Relaxed surfaces of PbSrMo2O8 (I-4)

Miller indices refer to the conventional cell with roughly a = 5.4 Å, c = 11.9 Å. A slab's termination, or an adsorbate's site, needn't be the most stable one. Unless it was free, the lattice is the bulk crystal's, which may come from another functional.

A (001) slab (4 Mo, 16 O, 2 Pb and 2 Sr atoms), relaxed in r2SCAN+rVV10 with the first 8 atoms held:
24
Lattice="5.4077 0 0 0 5.4077 0 0 0 26.3081" pbc="T T F"
Pb 0 0 11.656
Mo 2.704 2.704 11.656
O 1.954 1.433 12.642
O 3.453 3.975 12.642
O 4.637 1.436 13.666
O 0.771 3.972 13.666
Sr 2.704 0 14.639
Mo 0 2.704 14.639
O 3.539 1.177 7.758
O 1.869 4.23 7.758
Mo 2.704 0 8.748
Sr 0 2.704 8.736
O 1.415 0.858 9.668
O 3.993 4.55 9.668
O 3.973 1.924 10.68
O 1.435 3.484 10.68
O 1.282 1.911 15.597
O 4.126 3.496 15.597
O 4.108 0.871 16.545
O 1.299 4.537 16.545
Mo 0 0 17.472
Pb 2.704 2.704 17.516
O 0.804 1.164 18.479
O 4.603 4.244 18.479

A (100) slab (8 Mo, 32 O, 4 Pb and 4 Sr atoms), relaxed in r2SCAN+rVV10 with the first 16 atoms held:
48
Lattice="5.4077 0 0 0 11.9315 0 0 0 26.0535" pbc="T T F"
Pb 2.704 0 11.675
Mo 0 2.983 11.675
Mo 2.704 5.966 11.675
Sr 0 8.949 11.675
O 1.268 2.01 12.446
O 3.975 6.952 12.424
O 4.637 3.956 12.943
O 1.954 4.979 12.946
O 3.475 9.921 13.111
O 0.75 10.945 13.108
O 4.137 0.987 13.629
O 1.436 7.976 13.608
Mo 0 0 14.379
Sr 2.704 2.983 14.379
Pb 0 5.966 14.379
Mo 2.704 8.949 14.379
O 3.377 10.14 7.858
O 0.663 10.913 7.859
O 4.35 1.248 8.211
O 1.721 7.843 8.157
Mo 5.385 0.038 8.999
Pb 0.19 6.378 8.979
Mo 2.794 9.016 8.978
Sr 2.748 2.802 9.159
O 4.223 8.022 9.626
O 1.361 0.971 9.738
O 4.593 11.032 10.338
O 0.731 3.927 10.359
O 3.411 4.991 10.381
O 1.973 9.793 10.356
O 1.379 6.915 10.889
O 4.109 2.002 10.967
O 4.002 7.967 15.087
O 1.325 0.949 15.164
O 0.731 3.827 15.697
O 3.518 5.066 15.716
O 1.973 9.893 15.694
O 4.7 10.957 15.673
O 1.343 6.937 16.315
O 3.889 2.056 16.427
Sr 5.364 8.767 16.894
Pb 2.514 0.412 17.075
Mo 5.318 3.05 17.075
Mo 2.727 6.004 17.055
O 3.761 7.214 17.843
O 0.983 1.877 17.896
O 4.735 4.174 18.196
O 2.041 4.948 18.195

A (101) slab (6 Mo, 24 O, 3 Pb and 3 Sr atoms), relaxed in r2SCAN+rVV10 with the first 12 atoms held:
36
Lattice="5.4077 0 0 -2.7038 6.5499 0 0 0 28.9449" pbc="T T F"
Pb 0 3.201 12.625
O 1.436 5.35 12.753
O 0.771 0.778 13.103
O 3.453 1.711 13.523
Mo 2.704 5.918 13.857
O -1.436 4.714 14.157
O 1.433 3.293 14.813
Mo 2.704 2.085 15.088
O 1.933 6.281 15.413
O 1.954 0.662 15.838
O 3.975 2.674 16.178
Sr 0 4.802 16.319
O 4.439 0.919 7.766
Pb 0.097 5.459 7.893
O 0.772 3.133 8.293
O 3.537 4.069 8.685
Mo 0.129 1.621 8.922
O 1.494 0.451 9.153
O 1.328 5.504 9.851
Mo 2.69 4.35 10.182
O -0.697 1.854 10.488
O 2.016 2.89 10.933
O -1.5 4.988 11.298
Sr 2.727 0.508 11.407
Pb 0 0.91 17.546
O 1.383 3.135 17.708
O -1.906 5.101 18.034
O 0.825 6.048 18.559
Mo 2.702 3.687 18.762
O 3.966 2.45 18.994
O 1.344 0.981 19.821
Mo 0.025 6.432 20.115
O 2.034 3.947 20.359
O -0.596 4.978 20.875
Sr -0.044 2.616 20.953
O 3.805 0.683 21.253

A (112) slab (8 Mo, 32 O, 4 Pb and 4 Sr atoms), relaxed in r2SCAN+rVV10 with the first 20 atoms held:
48
Lattice="7.086 0 0 0 7.6476 0 0 0 28.5318" pbc="T T F"
O 6.624 4.192 11.988
O 3.993 5.253 12.436
Pb 5.023 0 12.658
Mo 1.48 1.912 12.658
Mo 5.023 3.824 12.658
Sr 1.48 5.736 12.658
O 2.488 0.47 12.887
O 6.969 1.56 13.347
O 2.109 3.354 13.479
O 6.461 6.087 14.139
O 5.082 3.455 14.393
O 2.327 6.219 15.034
O 4.561 0.369 15.207
O 1.929 1.429 15.655
Mo 2.959 0 15.877
Sr 6.502 1.912 15.877
Pb 2.959 3.824 15.877
Mo 6.502 5.736 15.877
O 0.425 4.294 16.106
O 4.905 5.384 16.566
O 3.336 5.878 7.842
O 6.508 6.233 8.704
O 1.602 0.439 8.855
O 6.031 1.459 9.173
Mo 0.014 0.052 9.482
Pb 6.976 3.943 9.509
Mo 3.548 5.653 9.508
Sr 3.577 1.789 9.559
O 4.599 4.176 9.701
O 1.956 5.208 10.205
O 4.149 7.163 10.28
O 1.442 2.306 10.93
O 0.075 7.338 11.237
O 4.389 2.378 11.848
O 0.044 7.187 16.722
O 4.405 2.246 17.307
O 2.996 7.254 17.607
O 0.265 2.266 18.251
O 2.44 4.33 18.385
O 6.852 5.225 18.781
Pb 0.751 0.129 19.003
Mo 0.847 3.824 19.04
Sr 4.463 5.63 19.018
Mo 4.382 1.852 19.056
O 5.37 0.363 19.383
O 2.752 1.559 19.613
O 4.978 3.268 19.887
O 1.01 3.646 20.715
